Relaxed structures from a DFT study of interstitial H in amorphous In-Ga-Zn oxide (In:Ga:Zn = 1:1:2)

They can include metastable forms and reference structures, such as a clean host or a free molecule. Learned potentials proposed many of the starting structures, and made any amorphous part.

A periodic cell (Ga18HIn18O90Zn36, charge +1), relaxed in r2SCAN:
163
Lattice="12.7258 0 0 0 12.7258 0 0 0 12.7258" pbc="T T T"
Zn 6.19 10.212 0.044
In 3.455 2.22 0.123
O 4.383 4.053 0.139
O 7.169 11.799 0.137
Zn 10.743 7.24 0.214
Ga 0.655 8.827 0.342
O 12.372 1.038 0.408
O 9.946 12.183 0.431
O 9.882 2.394 0.506
Zn 0.787 5.582 0.625
O 7.497 7.746 0.811
O 12.336 10.328 0.819
O 12.555 7.299 0.972
O 2.309 8.472 1.02
Ga 8.284 3.116 1.092
In 0.897 12.169 1.065
O 6.989 1.793 1.19
Zn 3.476 9.967 1.169
O 2.134 1.258 1.398
O 12.297 4.306 1.429
O 2.616 5.537 1.498
Zn 8.467 11.552 1.601
Zn 10.706 0.885 1.746
Zn 0.376 2.494 1.804
O 9.464 9.71 1.799
O 5.731 5.672 1.92
O 5.414 9.707 1.865
Ga 4.212 4.603 2.031
O 10.225 6.852 2.187
Ga 8.796 8.048 2.221
O 2.386 11.103 2.295
O 4.327 2.71 2.531
Zn 10.653 4.902 2.478
Zn 2.605 7.231 2.487
In 5.891 7.693 2.479
O 8.831 4.075 2.587
In 11.152 10.631 2.683
O 4.953 12.629 2.705
Zn 3.107 0.166 2.768
Zn 5.964 1.505 2.844
Zn 12.029 7.438 2.874
O 11.586 2.008 3.049
O 12.663 12.123 2.99
O 9.941 12.277 3.137
Ga 5.705 11.046 3.192
O 7.456 11.503 3.286
O 1.394 2.835 3.593
O 4.171 7.446 3.641
O 7.638 7.818 3.629
O 1.052 6.791 3.728
O 11.982 9.095 3.796
O 3.45 4.752 3.946
Ga 3.219 2.905 4.001
Ga 7.864 3.827 4.121
In 1.19 10.852 4.141
Zn 0.182 1.059 4.245
In 0.965 4.76 4.196
O 7.028 2.173 4.26
O 11.544 4.826 4.274
O 2.077 0.092 4.51
Ga 8.829 11.717 4.47
Zn 10.833 2.929 4.56
O 5.227 10.385 4.787
O 6.798 5.103 4.892
O 2.206 9.241 4.859
Zn 4.758 5.822 4.98
Ga 1.323 7.744 5.338
O 9.102 3.172 5.401
In 4.149 8.724 5.372
O 9.457 10.272 5.427
In 7.722 6.942 5.604
O 3.322 2.297 5.71
O 12.573 10.776 5.749
Ga 7.91 1.764 5.938
O 11.928 1.824 5.865
Zn 11.054 5.775 5.927
O 9.806 7.231 5.889
In 11.231 9.133 5.87
O 8.71 0.095 5.971
O 5.684 7.442 5.979
Ga 2.944 0.508 6.075
O 12.492 7.361 6.247
O 1.146 4.571 6.297
Zn 5.637 11.095 6.539
O 2.574 7.158 6.629
O 4.612 12.686 6.626
Zn 6.252 4.076 6.688
O 4.544 4.923 6.773
Zn 10.515 1.008 6.873
O 6.502 2.194 7.034
Zn 12.534 3.224 7.133
In 2.897 3.675 7.275
O 10.986 4.415 7.338
O 4.394 9.665 7.314
O 1.808 0.094 7.429
Zn 0.963 6.198 7.422
In 9.116 10.865 7.42
Zn 0.2 11.686 7.369
O 7.856 4.821 7.485
Zn 6.143 8.572 7.687
O 7.051 10.376 7.656
O 7.771 7.48 7.764
Ga 5.325 1.072 7.914
O 9.112 1.97 7.881
Zn 9.665 7.537 7.897
O 11.061 12.184 7.858
Ga 9.352 3.831 7.971
Zn 3.882 6.437 7.981
O 10.481 9.324 7.977
O 3.977 2.17 8.516
O 1.169 2.877 8.475
In 2.881 10.213 8.508
O 0.869 10.332 8.636
In 6.94 5.94 9.043
O 5.3 7.285 8.999
O 6.287 0.117 9.122
O 3 4.96 9.053
Zn 8.038 0.975 9.193
O 0.387 6.146 9.231
In 2.225 1.103 9.27
H 12.128 6.354 9.292
O 8.812 11.812 9.341
O 10.603 6.942 9.484
Zn 6.935 11.036 9.569
Ga 10.623 12.183 9.643
O 3.339 11.937 9.719
O 9.154 4.181 9.813
O 2.918 8.574 9.863
Zn 4.28 3.626 9.972
O 6.039 4.297 10.031
Zn 11.038 8.84 10.025
In 1.265 4.223 10.182
O 0.566 0.293 10.267
Zn 1.467 7.42 10.433
O 10.642 1.03 10.556
Ga 9.64 5.783 10.577
O 11.295 10.782 10.607
In 0.689 10.878 10.613
In 4.781 8.437 10.731
Zn 7.581 3.406 10.778
O 6.697 9.525 10.849
O 2.741 2.642 10.892
O 7.91 6.574 10.853
O 7.674 1.472 11.165
O 0.336 8.803 11.23
Ga 12.303 1.431 11.306
O 12.485 3.245 11.256
Ga 3.694 11.813 11.5
O 1.666 5.798 11.592
Zn 8.117 8.394 11.612
O 10.007 8.679 11.827
Zn 9.373 0.895 11.998
O 10.543 5.55 12.112
O 4.909 6.942 12.126
O 4.37 10.193 12.072
O 4.654 0.567 12.185
O 1.983 11.43 12.165
Zn 3.436 5.74 12.347
Ga 6.508 0.719 12.463
O 7.771 4.255 12.516
Zn 10.545 10.464 12.479
Zn 11.138 3.791 12.552
In 6.597 5.873 12.671

A periodic cell (Ga18HIn18O90Zn36, charge +1), relaxed in HSE06:
163
Lattice="12.7258 0 0 0 12.7258 0 0 0 12.7258" pbc="T T T"
Zn 6.172 10.226 0.044
In 3.436 2.202 0.095
O 7.157 11.802 0.149
O 4.349 4.019 0.167
Zn 10.749 7.24 0.206
O 12.384 1.03 0.406
Ga 0.663 8.84 0.356
O 9.939 12.186 0.421
O 9.877 2.405 0.497
Zn 0.796 5.594 0.632
O 7.499 7.75 0.818
O 12.341 10.336 0.826
O 12.556 7.311 0.969
Ga 8.281 3.119 1.088
O 2.301 8.483 1.055
In 0.904 12.176 1.079
O 6.991 1.795 1.187
Zn 3.479 9.965 1.188
O 2.14 1.268 1.395
O 12.289 4.31 1.411
O 2.62 5.547 1.499
Zn 8.475 11.542 1.598
Zn 10.711 0.884 1.733
Zn 0.368 2.507 1.812
O 9.477 9.707 1.8
O 5.705 5.697 1.91
O 5.418 9.706 1.877
Ga 4.205 4.597 2.037
O 10.222 6.857 2.179
Ga 8.801 8.053 2.221
O 2.388 11.12 2.297
Zn 10.646 4.908 2.469
Zn 2.608 7.223 2.509
In 5.896 7.7 2.5
O 4.324 2.72 2.571
O 8.825 4.074 2.583
In 11.161 10.627 2.678
O 4.963 12.628 2.738
Zn 3.118 0.175 2.767
Zn 5.955 1.521 2.838
Zn 12.026 7.447 2.869
O 11.591 1.994 3.049
O 12.672 12.103 3.002
O 9.953 12.261 3.129
Ga 5.72 11.046 3.2
O 7.472 11.486 3.291
O 1.39 2.868 3.595
O 4.183 7.456 3.646
O 7.642 7.817 3.624
O 1.041 6.78 3.738
O 11.946 9.092 3.8
O 3.449 4.772 3.947
Ga 3.207 2.935 4.017
Ga 7.871 3.831 4.122
In 0.944 4.766 4.222
In 1.212 10.864 4.15
Zn 0.179 1.056 4.25
O 7.024 2.189 4.252
O 11.535 4.821 4.271
O 2.079 0.099 4.515
Ga 8.843 11.718 4.465
Zn 10.838 2.921 4.563
O 2.214 9.224 4.808
O 5.245 10.371 4.788
O 6.824 5.112 4.903
Zn 4.759 5.824 4.99
Ga 1.32 7.753 5.334
O 9.099 3.157 5.39
In 4.146 8.733 5.364
O 9.479 10.292 5.438
In 7.717 6.951 5.597
O 3.293 2.311 5.716
O 12.625 10.723 5.767
Ga 7.9 1.762 5.913
O 11.922 1.823 5.872
Zn 11.034 5.764 5.925
O 9.794 7.225 5.883
In 11.233 9.134 5.869
O 8.711 0.104 5.953
O 5.68 7.454 5.966
Ga 2.938 0.523 6.08
O 12.49 7.369 6.239
O 1.141 4.577 6.306
Zn 5.616 11.094 6.541
O 2.565 7.168 6.625
O 4.605 12.696 6.617
Zn 6.262 4.076 6.698
O 4.544 4.913 6.775
Zn 10.501 0.998 6.873
O 6.504 2.186 7.017
Zn 12.529 3.226 7.141
In 2.888 3.679 7.277
O 10.971 4.408 7.34
O 4.371 9.668 7.305
O 1.8 0.113 7.427
Zn 0.956 6.214 7.421
In 9.108 10.855 7.416
Zn 0.212 11.666 7.377
O 7.854 4.805 7.523
O 7.048 10.37 7.648
O 7.76 7.46 7.747
Zn 6.14 8.564 7.671
Ga 5.326 1.074 7.901
O 9.115 1.966 7.893
Zn 9.652 7.535 7.886
O 11.068 12.177 7.852
Ga 9.348 3.819 7.996
Zn 3.886 6.434 7.972
O 10.465 9.322 7.966
O 3.969 2.16 8.502
O 1.174 2.884 8.477
In 2.898 10.197 8.545
O 0.9 10.341 8.663
O 2.993 4.955 9.041
In 6.932 5.941 9.048
O 5.306 7.285 8.993
O 6.285 0.113 9.102
Zn 8.034 0.964 9.192
O 0.39 6.154 9.235
In 2.221 1.101 9.258
H 12.139 6.359 9.295
O 8.819 11.802 9.323
O 10.593 6.946 9.478
Zn 6.936 11.032 9.553
Ga 10.627 12.175 9.63
O 3.337 11.929 9.726
O 9.166 4.172 9.833
Zn 4.281 3.617 9.939
O 2.943 8.556 9.869
O 6.04 4.281 9.993
Zn 11.017 8.844 10.011
In 1.274 4.215 10.18
O 0.582 0.296 10.273
Zn 1.47 7.42 10.449
O 10.656 1.007 10.557
Ga 9.639 5.785 10.568
O 11.303 10.779 10.595
In 0.688 10.889 10.624
In 4.794 8.42 10.734
Zn 7.572 3.421 10.788
O 7.91 6.571 10.844
O 2.745 2.633 10.876
O 6.686 9.522 10.852
O 7.665 1.473 11.165
O 12.496 3.234 11.244
O 0.37 8.823 11.248
Ga 12.311 1.423 11.306
Ga 3.686 11.809 11.506
O 1.674 5.782 11.587
Zn 8.118 8.39 11.603
O 10.005 8.686 11.82
Zn 9.377 0.908 11.99
O 10.523 5.553 12.109
O 4.925 6.904 12.084
O 4.358 10.188 12.074
O 4.651 0.561 12.189
O 1.975 11.449 12.169
Zn 3.444 5.718 12.357
Ga 6.508 0.722 12.468
Zn 11.146 3.798 12.526
O 7.733 4.259 12.531
Zn 10.56 10.47 12.473
In 6.616 5.901 12.699

A periodic cell (Ga18In18O90Zn36), relaxed in r2SCAN:
162
Lattice="12.7258 0 0 0 12.7258 0 0 0 12.7258" pbc="T T T"
Zn 6.194 10.203 0.041
In 3.431 2.238 0.099
O 4.377 4.061 0.145
O 7.161 11.799 0.117
Zn 10.714 7.23 0.251
Ga 0.632 8.824 0.332
O 12.362 1.054 0.39
O 9.934 12.2 0.421
O 9.878 2.411 0.486
Zn 0.782 5.587 0.617
O 7.481 7.77 0.827
O 12.324 10.339 0.813
O 12.535 7.304 0.981
O 2.285 8.495 1.021
In 0.882 12.184 1.047
Ga 8.279 3.117 1.088
O 7.001 1.774 1.198
Zn 3.46 9.984 1.161
O 2.117 1.278 1.386
O 12.278 4.32 1.414
O 2.61 5.54 1.513
Zn 8.447 11.58 1.591
Zn 10.7 0.918 1.731
Zn 0.367 2.516 1.795
O 9.427 9.748 1.847
O 5.724 5.682 1.932
O 5.402 9.722 1.861
Ga 4.204 4.611 2.033
O 10.205 6.873 2.222
Ga 8.777 8.075 2.238
O 2.371 11.126 2.284
O 4.322 2.719 2.54
Zn 10.644 4.914 2.472
Zn 2.588 7.242 2.475
In 5.871 7.708 2.484
O 8.823 4.081 2.58
In 11.13 10.667 2.682
O 4.926 12.641 2.708
Zn 3.084 0.193 2.76
Zn 5.954 1.506 2.843
Zn 12.019 7.456 2.885
O 11.58 2.033 3.043
O 12.648 12.149 2.972
O 9.92 12.328 3.112
Ga 5.682 11.057 3.188
O 7.421 11.569 3.272
O 1.387 2.855 3.584
O 4.145 7.468 3.629
O 7.612 7.835 3.637
O 1.041 6.805 3.718
O 11.98 9.13 3.776
O 3.444 4.764 3.949
Ga 3.21 2.922 4.004
Ga 7.853 3.836 4.114
In 1.173 10.868 4.123
Zn 0.171 1.076 4.239
In 0.957 4.777 4.2
O 7.016 2.181 4.257
O 11.532 4.849 4.269
Ga 8.807 11.762 4.441
O 2.063 0.11 4.504
Zn 10.831 2.955 4.562
O 5.212 10.373 4.775
O 6.793 5.107 4.892
O 2.176 9.259 4.855
Zn 4.739 5.839 4.984
Ga 1.321 7.741 5.338
O 9.092 3.179 5.387
In 4.111 8.723 5.381
O 9.439 10.305 5.359
In 7.7 6.948 5.605
O 3.301 2.309 5.711
O 12.547 10.834 5.717
In 11.22 9.17 5.841
Ga 7.904 1.782 5.937
O 11.93 1.849 5.859
Zn 11.026 5.802 5.929
O 9.774 7.246 5.881
O 8.699 0.112 5.966
O 5.662 7.452 5.961
Ga 2.937 0.518 6.07
O 12.47 7.384 6.209
O 1.14 4.611 6.292
Zn 5.63 11.1 6.516
O 2.594 7.185 6.597
O 4.62 12.7 6.588
Zn 6.244 4.086 6.698
O 4.539 4.929 6.757
Zn 10.526 1.054 6.892
O 6.496 2.203 7.033
Zn 12.535 3.266 7.127
In 2.886 3.694 7.279
O 10.96 4.411 7.3
O 4.383 9.689 7.311
O 1.825 0.075 7.433
In 9.103 10.901 7.366
Zn 0.191 11.696 7.357
O 7.843 4.835 7.498
Zn 0.857 6.236 7.46
O 7.044 10.386 7.629
Zn 6.103 8.58 7.679
O 7.719 7.493 7.755
Ga 5.319 1.068 7.902
O 9.101 1.99 7.881
Zn 9.618 7.633 7.887
O 10.475 9.385 7.871
O 11.066 12.22 7.851
Ga 9.343 3.855 7.984
Zn 3.831 6.424 7.984
O 3.971 2.156 8.501
O 1.168 2.884 8.453
In 2.877 10.25 8.511
O 0.861 10.346 8.623
In 6.905 5.958 9.047
O 5.252 7.295 8.998
O 6.285 0.113 9.107
O 3.087 4.917 9.069
Zn 8.032 0.979 9.186
O 0.498 6.126 9.243
In 2.212 1.128 9.271
O 8.805 11.817 9.314
O 10.388 7.087 9.531
Zn 6.938 11.027 9.547
Ga 10.616 12.161 9.63
O 3.345 11.965 9.718
O 9.167 4.192 9.827
O 2.884 8.659 9.914
Zn 4.286 3.6 9.976
O 6.048 4.273 9.999
In 1.225 4.326 10.122
Zn 11.112 8.761 10.149
O 0.557 0.292 10.258
Zn 1.413 7.41 10.331
O 10.639 1.014 10.541
Ga 9.614 5.815 10.577
O 11.283 10.757 10.595
In 0.683 10.877 10.602
In 4.752 8.446 10.737
Zn 7.586 3.418 10.774
O 6.688 9.523 10.837
O 2.726 2.64 10.88
O 7.841 6.563 10.887
O 7.667 1.477 11.158
O 12.486 3.26 11.23
O 0.306 8.803 11.221
Ga 12.301 1.45 11.283
Ga 3.691 11.828 11.498
O 1.67 5.819 11.627
Zn 8.117 8.391 11.595
O 9.984 8.698 11.918
Zn 9.372 0.91 11.982
O 10.461 5.555 12.143
O 4.896 6.964 12.146
O 4.371 10.216 12.081
O 4.648 0.581 12.19
O 1.975 11.44 12.154
Zn 3.428 5.749 12.344
Ga 6.502 0.725 12.458
Zn 11.142 3.812 12.514
O 7.716 4.238 12.526
Zn 10.536 10.49 12.478
In 6.588 5.891 12.684

A periodic cell (Ga18HIn18O90Zn36, net moment 1 μB), relaxed in r2SCAN:
163
Lattice="12.7258 0 0 0 12.7258 0 0 0 12.7258" pbc="T T T"
Zn 6.256 10.133 0.039
In 3.501 2.192 0.118
Zn 10.811 7.258 0.121
O 7.202 11.776 0.066
O 4.363 4.058 0.219
Ga 0.677 8.854 0.254
O 12.479 1.055 0.379
O 9.92 2.453 0.423
O 9.99 12.235 0.375
O 7.622 7.872 0.467
Zn 0.765 5.571 0.562
O 2.332 8.437 0.813
O 12.361 10.348 0.756
Ga 8.308 3.138 1.021
O 12.588 7.333 0.969
In 0.984 12.143 1.079
O 7.024 1.802 1.155
O 12.273 4.299 1.331
O 2.245 1.192 1.425
Zn 3.578 9.714 1.509
Zn 8.495 11.607 1.539
O 2.549 5.507 1.567
O 9.518 9.774 1.63
Zn 10.773 0.912 1.659
Zn 0.429 2.516 1.754
O 5.631 5.884 1.933
Ga 8.78 8.108 1.948
O 5.592 9.732 1.871
Ga 4.22 4.666 2.074
O 10.227 6.899 2.073
Zn 10.683 4.948 2.351
Zn 2.372 7.245 2.4
O 2.408 11 2.396
O 8.919 4.067 2.508
O 4.434 2.808 2.636
In 11.187 10.662 2.6
O 4.994 12.668 2.743
Zn 3.138 0.083 2.836
Zn 6.016 1.547 2.847
Zn 12.022 7.473 2.863
In 5.71 7.752 2.875
O 11.676 1.967 2.997
O 0.003 12.092 2.966
O 9.998 12.301 3.083
O 3.726 8.282 3.236
Ga 5.781 11.083 3.175
O 7.52 11.576 3.25
O 7.717 7.88 3.402
O 1.463 2.874 3.498
O 11.977 9.143 3.759
O 1 6.869 3.877
Ga 3.254 2.964 4.037
O 3.455 4.849 3.993
Ga 8.059 3.761 4.077
In 1.03 4.796 4.146
Zn 0.259 1.019 4.206
O 7.231 2.105 4.204
O 11.568 4.84 4.165
In 1.15 10.754 4.202
Ga 8.904 11.733 4.423
O 2.085 0.054 4.548
Zn 10.965 2.921 4.479
O 5.27 10.382 4.754
O 7.049 5.025 4.862
O 5.568 7.386 5.059
In 7.678 6.977 5.327
In 3.99 8.818 5.314
O 9.279 3.141 5.387
Zn 4.387 5.86 5.362
O 1.946 9.291 5.433
O 9.403 10.255 5.398
O 3.336 2.331 5.732
Zn 10.963 5.821 5.695
Ga 1.329 7.527 5.686
O 12.371 10.941 5.677
O 12.058 1.884 5.835
O 9.737 7.269 5.812
In 11.206 9.158 5.816
Ga 8.057 1.756 5.918
O 8.835 0.087 5.954
Ga 2.995 0.534 6.074
O 1.292 4.57 6.181
O 2.973 7.051 6.414
O 12.365 7.359 6.398
Zn 6.465 4.083 6.547
Zn 5.691 11.124 6.471
O 4.701 0.009 6.551
Zn 10.681 1.074 6.867
O 4.797 4.879 6.948
O 6.639 2.201 6.98
Zn 12.722 3.348 7.013
In 2.982 3.816 7.3
O 11.088 4.572 7.328
O 4.443 9.689 7.262
Zn 0.226 11.661 7.324
O 7.454 7.46 7.4
In 9.145 11.007 7.369
O 1.952 12.653 7.449
O 7.983 4.839 7.569
O 7.086 10.47 7.654
Ga 5.402 1.133 7.839
Zn 9.304 7.705 7.772
O 9.24 2 7.851
Zn 6.114 8.745 7.852
O 10.388 9.351 7.919
O 11.111 12.226 7.854
Ga 9.462 3.853 8.013
Zn 11.955 6.266 8.122
O 1.273 2.883 8.426
Zn 3.441 6.729 8.364
In 2.87 10.287 8.398
O 4.023 2.156 8.469
O 0.855 10.312 8.603
In 6.714 5.878 8.899
O 5.266 7.372 8.986
O 6.339 0.216 9.096
O 0.76 6.097 9.101
In 2.306 1.104 9.249
Zn 8.087 1.074 9.169
O 3.202 4.935 9.16
O 10.439 6.953 9.208
O 8.849 11.91 9.316
O 2.917 8.432 9.603
Zn 6.957 11.154 9.569
Ga 10.662 12.259 9.631
H 8.581 8.949 9.671
O 3.384 11.866 9.748
O 9.352 4.069 9.871
Zn 10.949 8.92 9.87
Zn 4.36 3.534 9.983
O 6.112 4.184 9.965
In 1.337 4.301 10.097
O 0.609 0.313 10.2
Ga 9.607 5.801 10.446
Zn 1.349 7.407 10.35
O 10.723 1.098 10.54
O 7.879 6.541 10.629
O 11.303 10.827 10.563
In 0.699 10.912 10.574
In 4.692 8.478 10.744
Zn 7.669 3.479 10.79
O 6.645 9.594 10.755
O 2.811 2.59 10.888
O 7.715 1.518 11.156
O 12.588 3.273 11.211
O 0.346 8.841 11.156
Ga 12.403 1.465 11.279
Zn 8.178 8.41 11.293
Ga 3.729 11.742 11.546
O 1.678 5.821 11.611
O 10.085 8.668 11.695
Zn 9.42 0.941 11.942
O 10.596 5.619 11.942
O 4.893 6.875 11.986
O 4.389 10.12 12.116
O 1.987 11.446 12.135
O 4.696 0.528 12.183
Ga 6.549 0.709 12.428
Zn 11.154 3.84 12.389
Zn 3.425 5.724 12.362
Zn 10.554 10.468 12.428
O 7.743 4.359 12.535
In 6.614 6.028 12.719

A periodic cell (Ga18HIn18O90Zn36, net moment 1 μB), relaxed in HSE06:
163
Lattice="12.7258 0 0 0 12.7258 0 0 0 12.7258" pbc="T T T"
In 6.611 6.011 0.048
Zn 6.209 10.188 0.036
In 3.485 2.17 0.079
Zn 10.825 7.265 0.111
O 7.2 11.79 0.075
O 4.348 4.016 0.246
Ga 0.704 8.87 0.267
O 12.491 1.051 0.382
O 9.917 2.454 0.418
O 9.993 12.225 0.363
O 7.631 7.813 0.528
Zn 0.775 5.584 0.566
O 12.375 10.356 0.759
O 2.34 8.446 0.854
Ga 8.311 3.132 1.024
O 12.598 7.35 0.962
In 0.996 12.152 1.083
O 7.02 1.807 1.152
O 12.268 4.308 1.316
O 2.262 1.195 1.415
Zn 8.51 11.582 1.535
O 2.561 5.508 1.558
Zn 3.57 9.694 1.604
O 9.529 9.754 1.639
Zn 10.782 0.902 1.651
Zn 0.411 2.53 1.758
O 5.584 9.736 1.875
O 5.606 5.881 1.951
Ga 8.796 8.095 1.983
Ga 4.207 4.647 2.085
O 10.242 6.898 2.072
Zn 10.681 4.948 2.35
Zn 2.383 7.226 2.418
O 2.4 11.017 2.41
O 8.914 4.06 2.511
In 11.197 10.656 2.584
O 4.441 2.823 2.693
Zn 3.148 0.092 2.836
Zn 6.008 1.557 2.846
O 5.004 12.663 2.769
Zn 12.03 7.487 2.854
In 5.724 7.745 2.885
O 11.671 1.962 2.998
O 0.004 12.088 2.961
O 10.005 12.281 3.068
O 3.75 8.266 3.241
Ga 5.794 11.082 3.184
O 7.534 11.552 3.252
O 7.715 7.872 3.421
O 1.454 2.893 3.498
O 11.96 9.15 3.757
O 0.994 6.858 3.878
O 3.417 4.864 3.993
Ga 3.236 2.986 4.055
Ga 8.056 3.756 4.079
Zn 0.257 1.03 4.206
O 7.237 2.102 4.198
In 1.016 4.796 4.171
O 11.568 4.835 4.163
In 1.151 10.781 4.208
Ga 8.917 11.736 4.415
O 2.083 0.066 4.548
Zn 10.965 2.92 4.483
O 5.272 10.372 4.753
O 7.058 5.018 4.871
O 5.565 7.383 5.06
In 7.67 6.961 5.33
In 3.995 8.817 5.311
O 9.271 3.133 5.383
Zn 4.362 5.87 5.358
O 1.961 9.287 5.37
O 9.425 10.274 5.399
O 3.315 2.342 5.737
Zn 10.958 5.814 5.692
Ga 1.325 7.549 5.668
O 12.4 10.916 5.693
O 12.044 1.889 5.839
O 9.732 7.261 5.778
In 11.21 9.169 5.807
O 8.836 0.094 5.94
Ga 8.048 1.756 5.907
Ga 2.975 0.553 6.082
O 1.28 4.564 6.189
O 2.961 7.073 6.408
O 12.366 7.378 6.39
Zn 5.662 11.128 6.47
O 4.672 0.011 6.559
Zn 6.445 4.086 6.562
Zn 10.663 1.068 6.863
O 4.757 4.862 6.924
O 6.628 2.192 6.963
Zn 12.711 3.343 7.024
In 2.959 3.808 7.301
O 11.074 4.581 7.328
O 4.439 9.674 7.262
Zn 0.245 11.663 7.334
O 1.9 0.018 7.442
O 7.465 7.452 7.385
In 9.14 11.009 7.355
O 7.968 4.835 7.579
O 7.085 10.477 7.632
Zn 9.322 7.686 7.726
Ga 5.393 1.132 7.832
Zn 6.131 8.739 7.829
O 11.117 12.225 7.846
O 9.234 2.008 7.853
O 10.362 9.357 7.901
Ga 9.451 3.857 8.013
Zn 11.96 6.276 8.114
Zn 3.481 6.71 8.347
O 1.264 2.898 8.439
O 4.015 2.15 8.462
In 2.906 10.224 8.459
O 0.906 10.324 8.612
In 6.754 5.889 8.927
O 5.299 7.364 8.981
O 6.337 0.215 9.08
O 3.184 4.931 9.145
O 0.72 6.088 9.148
In 2.29 1.114 9.24
Zn 8.083 1.07 9.167
O 10.43 6.968 9.191
O 8.86 11.912 9.294
Zn 6.971 11.155 9.544
O 2.957 8.388 9.613
Ga 10.67 12.254 9.616
H 8.378 9.116 9.671
O 3.373 11.857 9.733
Zn 10.886 8.937 9.841
Zn 4.361 3.54 9.943
O 9.345 4.086 9.866
O 6.117 4.191 9.948
In 1.331 4.303 10.099
O 0.622 0.31 10.214
Ga 9.622 5.814 10.435
Zn 1.364 7.396 10.369
O 10.735 1.077 10.543
O 11.318 10.821 10.538
O 7.906 6.551 10.624
In 0.707 10.917 10.575
In 4.732 8.44 10.744
O 6.679 9.58 10.739
Zn 7.665 3.495 10.799
O 2.815 2.583 10.872
O 7.712 1.522 11.156
O 12.595 3.259 11.207
O 0.417 8.867 11.177
Ga 12.408 1.456 11.283
Zn 8.171 8.376 11.382
Ga 3.724 11.736 11.527
O 1.7 5.799 11.614
O 10.085 8.676 11.679
Zn 9.425 0.944 11.939
O 10.598 5.627 11.932
O 4.923 6.837 11.972
O 4.4 10.108 12.042
O 1.99 11.461 12.136
O 4.699 0.516 12.172
Ga 6.55 0.719 12.429
Zn 11.161 3.847 12.373
Zn 3.443 5.699 12.374
Zn 10.582 10.468 12.412
O 7.726 4.355 12.552
